Relaxed crystal structures

RbLi2P (Pmmn), relaxed in r2SCAN+rVV10:
{"group": "Pmmn", "origin": 2, "cell": {"a": 4.333, "b": 6.727, "c": 6.329}, "sites": [["Rb", "2a", 0.25, 0.25, 0.0956], ["Li", "4e", 0.25, 0.0609, 0.5855], ["P", "2b", 0.25, 0.75, 0.3625]]}

KLi2P (Pmmn), relaxed in r2SCAN+rVV10:
{"group": "Pmmn", "origin": 2, "cell": {"a": 4.313, "b": 6.466, "c": 6.133}, "sites": [["K", "2a", 0.25, 0.25, 0.0969], ["Li", "4e", 0.25, 0.0541, 0.5961], ["P", "2b", 0.25, 0.75, 0.3398]]}

KNa2P (Pmmn), relaxed in r2SCAN+rVV10:
{"group": "Pmmn", "origin": 2, "cell": {"a": 4.905, "b": 6.458, "c": 6.895}, "sites": [["K", "2a", 0.25, 0.25, 0.0668], ["Na", "4e", 0.25, 0.0231, 0.6193], ["P", "2b", 0.25, 0.75, 0.2836]]}

CsLi2P (Pmmn), relaxed in r2SCAN+rVV10:
{"group": "Pmmn", "origin": 2, "cell": {"a": 4.35, "b": 6.847, "c": 6.625}, "sites": [["Cs", "2a", 0.25, 0.25, 0.091], ["Li", "4e", 0.25, 0.0644, 0.5768], ["P", "2b", 0.25, 0.75, 0.3774]]}

KNa2P (Pmmn), relaxed in HSEsol:
{"group": "Pmmn", "origin": 2, "cell": {"a": 4.892, "b": 6.39, "c": 6.993}, "sites": [["K", "2a", 0.25, 0.25, 0.0611], ["Na", "4e", 0.25, 0.0217, 0.6176], ["P", "2b", 0.25, 0.75, 0.2832]]}

CsNa2P (Pmmn), relaxed in r2SCAN+rVV10:
{"group": "Pmmn", "origin": 2, "cell": {"a": 4.942, "b": 6.925, "c": 7.275}, "sites": [["Cs", "2a", 0.25, 0.25, 0.074], ["Na", "4e", 0.25, 0.0367, 0.6046], ["P", "2b", 0.25, 0.75, 0.3148]]}
